Relaxed structures: F-43m ZnTe(110) on R-3m RbTmO2(10-14)

3 cells of ZnTe(110) on 3 of RbTmO2(10-14), with [1-1-2] along [20-2-1]; the film is strained by +1.5% and −3.1% in the plane and +0.6% along its normal. The learned potential PET-MAD placed the film on the substrate, for up to three pairs of terminations. DFT then relaxed up to 6 Å on each side of the interface, with the rest of the substrate held and the rest of the film rigid, and the same atoms of each slab alone.

The interface (48 O, 24 Rb, 27 Te, 24 Tm and 27 Zn atoms), relaxed in r2SCAN+rVV10:
150
Lattice="0 7.5617 0 -10.2098 0 0 0 0 53.76" pbc="T T F"
Rb -8.501 4.292 7.379
Rb -5.098 4.292 7.379
Rb -1.694 4.292 7.379
O -6.809 6.624 7.693
O -3.406 6.624 7.693
O -0.003 6.624 7.693
Tm -8.509 0.462 7.969
Tm -5.106 0.462 7.969
Tm -1.703 0.462 7.969
O -6.808 2.032 8.077
O -3.405 2.032 8.077
O -0.001 2.032 8.077
O -8.509 0.632 10.153
O -5.105 0.632 10.153
O -1.702 0.632 10.153
Tm -6.807 2.183 10.361
Tm -3.404 2.183 10.361
Tm -0.001 2.183 10.361
Rb -10.207 5.848 10.362
Rb -6.804 5.848 10.362
Rb -3.401 5.848 10.362
O -8.509 3.636 10.649
O -5.106 3.636 10.649
O -1.703 3.636 10.649
O -6.806 2.214 12.715
O -3.403 2.214 12.715
O 0 2.214 12.715
Tm -8.508 3.684 12.971
Tm -5.105 3.684 12.971
Tm -1.702 3.684 12.971
Rb -8.508 7.465 12.971
Rb -5.105 7.465 12.971
Rb -1.702 7.465 12.971
O -6.806 5.154 13.226
O -3.403 5.154 13.226
O 0 5.154 13.226
O -8.508 3.746 15.233
O -5.105 3.746 15.233
O -1.702 3.746 15.233
Rb -6.806 1.435 15.489
Rb -3.403 1.435 15.489
Rb 0 1.435 15.489
Tm -6.806 5.216 15.489
Tm -3.403 5.216 15.489
Tm 0 5.216 15.489
O -8.508 6.686 15.744
O -5.105 6.686 15.744
O -1.702 6.686 15.744
O -6.806 5.277 17.751
O -3.403 5.277 17.751
O 0 5.277 17.751
Rb -8.508 2.967 18.007
Rb -5.105 2.967 18.007
Rb -1.702 2.967 18.007
Tm -8.508 6.748 18.007
Tm -5.105 6.748 18.007
Tm -1.702 6.748 18.007
O -6.806 0.656 18.262
O -3.403 0.656 18.262
O 0 0.656 18.262
O -8.508 6.809 20.269
O -5.105 6.809 20.269
O -1.702 6.809 20.269
Tm -6.806 0.718 20.525
Tm -3.403 0.718 20.525
Tm 0 0.718 20.525
Rb -6.806 4.498 20.525
Rb -3.403 4.498 20.525
Rb 0 4.498 20.525
O -8.508 2.188 20.78
O -5.105 2.188 20.78
O -1.702 2.188 20.78
O -10.207 0.776 22.788
O -6.807 0.793 22.791
O -3.409 0.784 22.775
Tm -8.51 2.21 23.045
Tm -5.101 2.211 23.033
Rb -5.096 6.09 23.004
Tm -1.704 2.211 23.059
Rb -8.519 6.07 23.053
Rb -1.719 6.152 23.222
O -6.812 3.704 23.276
O -3.385 3.735 23.3
O -0.018 3.724 23.355
O -1.735 2.328 25.242
O -8.493 2.317 25.302
O -5.091 2.352 25.291
Tm -3.472 3.78 25.435
Tm -6.795 3.895 25.404
Tm -10.148 3.711 25.5
O -5.068 5.25 25.513
O -8.548 5.164 25.612
Rb -6.754 0.093 25.7
Rb -10.16 7.551 26.019
Rb -3.422 0.149 26.307
O -1.701 5.016 26.418
Zn -1.982 4.653 28.267
Te -1.178 2.101 28.699
Te -4.676 4.478 28.668
Te -8.027 7.097 28.876
Zn -8.974 1.838 29.474
Zn -5.579 6.721 29.49
Te -1.248 5.851 30.741
Zn -1.835 0.86 30.933
Te -4.473 0.878 31.039
Zn -5.238 3.414 30.961
Zn -8.89 5.901 31.045
Te -7.879 3.459 31.101
Te -1.144 2.142 33.135
Zn -1.907 4.696 33.055
Zn -8.755 2.121 33.188
Te -4.518 4.655 33.163
Te -7.965 7.172 33.157
Zn -5.348 7.155 33.174
Te -4.541 0.876 35.31
Zn -1.937 0.871 35.31
Te -7.944 3.397 35.31
Zn -5.34 3.391 35.31
Zn -8.743 5.912 35.31
Te -1.137 5.917 35.31
Zn -8.743 2.131 37.474
Te -1.137 2.136 37.474
Te -4.541 4.657 37.474
Zn -1.937 4.652 37.474
Te -7.944 7.178 37.474
Zn -5.34 7.172 37.474
Te -4.541 0.876 39.639
Zn -1.937 0.871 39.639
Te -7.944 3.397 39.639
Zn -5.34 3.391 39.639
Zn -8.743 5.912 39.639
Te -1.137 5.917 39.639
Zn -8.753 2.123 41.771
Te -1.152 2.125 41.816
Te -4.555 4.646 41.816
Zn -1.947 4.643 41.771
Te -7.958 7.166 41.816
Zn -5.35 7.164 41.771
Te -4.543 0.886 43.925
Te -7.947 3.407 43.925
Te -1.14 5.927 43.925
Zn -1.933 0.893 44.042
Zn -5.336 3.413 44.042
Zn -8.74 5.934 44.042
Zn -9.01 1.74 45.573
Zn -2.204 4.26 45.573
Zn -5.607 6.781 45.573
Te -1.236 2.002 46.318
Te -4.639 4.522 46.318
Te -8.043 7.043 46.318

The strained slab of F-43m ZnTe(110) alone (27 Te and 27 Zn atoms), relaxed in r2SCAN+rVV10:
54
Lattice="0 7.5617 0 -10.2098 0 0 0 0 30.72" pbc="T T F"
Te -1.243 2.01 6.516
Te -4.645 4.532 6.517
Te -8.05 7.054 6.518
Zn -9.019 1.749 7.263
Zn -2.209 4.267 7.262
Zn -5.615 6.789 7.262
Zn -1.939 0.905 8.794
Zn -5.342 3.424 8.794
Zn -8.746 5.945 8.794
Te -4.549 0.896 8.909
Te -7.953 3.417 8.911
Te -1.147 5.939 8.91
Te -1.156 2.139 11.017
Te -4.56 4.658 11.017
Te -7.963 7.179 11.017
Zn -8.758 2.135 11.066
Zn -1.953 4.657 11.065
Zn -5.356 7.176 11.065
Te -4.544 0.893 13.197
Zn -1.94 0.887 13.197
Te -7.947 3.413 13.197
Zn -5.343 3.408 13.197
Zn -8.746 5.928 13.197
Te -1.141 5.934 13.197
Zn -8.746 2.147 15.361
Te -1.141 2.153 15.361
Te -4.544 4.673 15.361
Zn -1.94 4.668 15.361
Te -7.947 7.194 15.361
Zn -5.343 7.189 15.361
Te -4.544 0.893 17.526
Zn -1.94 0.887 17.526
Te -7.947 3.413 17.526
Zn -5.343 3.408 17.526
Zn -8.746 5.928 17.526
Te -1.141 5.934 17.526
Zn -8.757 2.139 19.658
Te -1.155 2.142 19.703
Te -4.558 4.662 19.703
Zn -1.95 4.66 19.658
Te -7.961 7.183 19.703
Zn -5.353 7.18 19.658
Te -4.546 0.903 21.812
Te -7.95 3.423 21.812
Te -1.143 5.944 21.812
Zn -1.936 0.909 21.929
Zn -5.339 3.43 21.929
Zn -8.743 5.95 21.929
Zn -9.013 1.756 23.46
Zn -2.207 4.277 23.46
Zn -5.61 6.797 23.46
Te -1.239 2.018 24.204
Te -4.643 4.539 24.204
Te -8.046 7.059 24.204
